Relaxed structures from a DFT study of the surface groups on Ir(111), with a quarter layer of O in fcc hollows (2×2)

They can include metastable forms, forms that only their symmetry keeps from distorting, and reference structures, such as a clean host or a free molecule. Many lattices were held, and may come from another functional. Learned potentials proposed many of the starting structures, and made any amorphous part.

A slab (64 Ir and 4 O atoms), relaxed in r2SCAN+rVV10 with the first 32 atoms held:
68
Lattice="10.8436 0 0 -5.4218 9.3909 0 0 0 18" pbc="T T F"
Ir 0 1.565 4.75
Ir 2.711 1.565 4.75
Ir 5.422 1.565 4.75
Ir 8.133 1.565 4.75
Ir -1.355 3.913 4.75
Ir 1.355 3.913 4.75
Ir 4.066 3.913 4.75
Ir 6.777 3.913 4.75
Ir -2.711 6.261 4.75
Ir 0 6.261 4.75
Ir 2.711 6.261 4.75
Ir 5.422 6.261 4.75
Ir -4.066 8.608 4.75
Ir -1.355 8.608 4.75
Ir 1.355 8.608 4.75
Ir 4.066 8.608 4.75
Ir 1.355 0.783 6.963
Ir 4.066 0.783 6.963
Ir 6.777 0.783 6.963
Ir 9.488 0.783 6.963
Ir 0 3.13 6.963
Ir 2.711 3.13 6.963
Ir 5.422 3.13 6.963
Ir 8.133 3.13 6.963
Ir -1.356 5.478 6.963
Ir 1.355 5.478 6.963
Ir 4.066 5.478 6.963
Ir 6.777 5.478 6.963
Ir -2.711 7.826 6.963
Ir 0 7.826 6.963
Ir 2.711 7.826 6.963
Ir 5.422 7.826 6.963
Ir -1.351 2.348 9.15
Ir 4.071 2.348 9.15
Ir -2.704 4.692 9.145
Ir 0.001 4.691 9.15
Ir 2.718 4.692 9.145
Ir 5.423 4.691 9.15
Ir -4.062 7.044 9.15
Ir 1.36 7.044 9.15
Ir -5.415 9.387 9.145
Ir -2.709 9.387 9.15
Ir 0.007 9.387 9.145
Ir 2.712 9.387 9.15
Ir 1.359 2.346 9.166
Ir 6.781 2.346 9.166
Ir -1.352 7.041 9.166
Ir 4.07 7.041 9.166
Ir -1.355 3.913 11.335
Ir 4.067 3.913 11.336
Ir -4.066 8.608 11.336
Ir 1.356 8.608 11.336
Ir 0.054 1.597 11.409
Ir 2.653 1.599 11.411
Ir 5.476 1.597 11.408
Ir 8.074 1.599 11.411
Ir 1.355 3.85 11.409
Ir 6.777 3.85 11.409
Ir -2.657 6.292 11.408
Ir -0.058 6.294 11.411
Ir 2.765 6.292 11.408
Ir 5.364 6.294 11.41
Ir -1.356 8.546 11.408
Ir 4.066 8.546 11.408
O 4.065 0.783 12.629
O 9.487 0.783 12.629
O 1.354 5.479 12.629
O 6.776 5.479 12.629

A slab (64 Ir and 4 O atoms), relaxed in rev-vdW-DF2 with the first 32 atoms held:
68
Lattice="10.8436 0 0 -5.4218 9.3909 0 0 0 18" pbc="T T F"
Ir 0 1.565 4.75
Ir 2.711 1.565 4.75
Ir 5.422 1.565 4.75
Ir 8.133 1.565 4.75
Ir -1.355 3.913 4.75
Ir 1.355 3.913 4.75
Ir 4.066 3.913 4.75
Ir 6.777 3.913 4.75
Ir -2.711 6.261 4.75
Ir 0 6.261 4.75
Ir 2.711 6.261 4.75
Ir 5.422 6.261 4.75
Ir -4.066 8.608 4.75
Ir -1.355 8.608 4.75
Ir 1.355 8.608 4.75
Ir 4.066 8.608 4.75
Ir 1.355 0.783 6.963
Ir 4.066 0.783 6.963
Ir 6.777 0.783 6.963
Ir 9.488 0.783 6.963
Ir 0 3.13 6.963
Ir 2.711 3.13 6.963
Ir 5.422 3.13 6.963
Ir 8.133 3.13 6.963
Ir -1.356 5.478 6.963
Ir 1.355 5.478 6.963
Ir 4.066 5.478 6.963
Ir 6.777 5.478 6.963
Ir -2.711 7.826 6.963
Ir 0 7.826 6.963
Ir 2.711 7.826 6.963
Ir 5.422 7.826 6.963
Ir -1.352 2.348 9.166
Ir 1.358 2.346 9.191
Ir 4.07 2.348 9.166
Ir 6.78 2.346 9.191
Ir -2.707 4.693 9.161
Ir 0.001 4.692 9.166
Ir 2.715 4.693 9.161
Ir 5.423 4.692 9.166
Ir -4.063 7.043 9.166
Ir -1.353 7.041 9.191
Ir 1.359 7.043 9.166
Ir 4.069 7.041 9.191
Ir -5.418 9.389 9.161
Ir -2.709 9.388 9.166
Ir 0.004 9.389 9.161
Ir 2.712 9.388 9.166
Ir 0.042 1.59 11.431
Ir 2.665 1.591 11.434
Ir 5.464 1.59 11.431
Ir 8.087 1.591 11.434
Ir -1.356 3.913 11.363
Ir 1.355 3.864 11.431
Ir 4.066 3.913 11.364
Ir 6.777 3.864 11.431
Ir -2.669 6.286 11.431
Ir -0.045 6.287 11.434
Ir 2.753 6.286 11.431
Ir 5.376 6.287 11.434
Ir -4.067 8.609 11.364
Ir -1.356 8.56 11.431
Ir 1.355 8.609 11.364
Ir 4.066 8.56 11.431
O 4.065 0.783 12.698
O 9.487 0.783 12.698
O 1.354 5.479 12.698
O 6.776 5.479 12.698

A slab (64 Ir and 4 O atoms), relaxed in PBEsol with the first 32 atoms held:
68
Lattice="10.8436 0 0 -5.4218 9.3909 0 0 0 18" pbc="T T F"
Ir 0 1.565 4.75
Ir 2.711 1.565 4.75
Ir 5.422 1.565 4.75
Ir 8.133 1.565 4.75
Ir -1.355 3.913 4.75
Ir 1.355 3.913 4.75
Ir 4.066 3.913 4.75
Ir 6.777 3.913 4.75
Ir -2.711 6.261 4.75
Ir 0 6.261 4.75
Ir 2.711 6.261 4.75
Ir 5.422 6.261 4.75
Ir -4.066 8.608 4.75
Ir -1.355 8.608 4.75
Ir 1.355 8.608 4.75
Ir 4.066 8.608 4.75
Ir 1.355 0.783 6.963
Ir 4.066 0.783 6.963
Ir 6.777 0.783 6.963
Ir 9.488 0.783 6.963
Ir 0 3.13 6.963
Ir 2.711 3.13 6.963
Ir 5.422 3.13 6.963
Ir 8.133 3.13 6.963
Ir -1.356 5.478 6.963
Ir 1.355 5.478 6.963
Ir 4.066 5.478 6.963
Ir 6.777 5.478 6.963
Ir -2.711 7.826 6.963
Ir 0 7.826 6.963
Ir 2.711 7.826 6.963
Ir 5.422 7.826 6.963
Ir -1.352 2.349 9.138
Ir 4.069 2.349 9.138
Ir -2.706 4.692 9.134
Ir 0 4.692 9.138
Ir 2.716 4.692 9.134
Ir 5.422 4.692 9.138
Ir -4.063 7.044 9.138
Ir 1.359 7.044 9.138
Ir -5.417 9.388 9.134
Ir -2.71 9.388 9.138
Ir 0.005 9.388 9.134
Ir 2.712 9.388 9.138
Ir 1.359 2.346 9.155
Ir 6.781 2.346 9.155
Ir -1.352 7.041 9.155
Ir 4.07 7.041 9.155
Ir -1.355 3.912 11.313
Ir 4.067 3.912 11.312
Ir -4.066 8.608 11.312
Ir 1.356 8.608 11.312
Ir 0.046 1.592 11.375
Ir 2.663 1.593 11.379
Ir 5.468 1.592 11.375
Ir 8.085 1.593 11.379
Ir 1.355 3.859 11.375
Ir 6.777 3.859 11.375
Ir -2.665 6.288 11.375
Ir -0.048 6.288 11.379
Ir 2.757 6.288 11.375
Ir 5.374 6.288 11.379
Ir -1.356 8.555 11.375
Ir 4.066 8.555 11.375
O 4.068 0.782 12.611
O 9.49 0.782 12.611
O 1.357 5.477 12.611
O 6.779 5.477 12.611
